Relaxed crystal structures

ScMn2Ga5 (P4/mmm), relaxed in r2SCAN:
{"group": "P4/mmm", "cell": {"a": 3.96, "c": 8.002}, "sites": [["Sc", "1a", 0, 0, 0], ["Mn", "1b", 0, 0, 0.5], ["Mn", "1d", 0.5, 0.5, 0.5], ["Ga", "1c", 0.5, 0.5, 0], ["Ga", "4i", 0, 0.5, 0.2722]]}
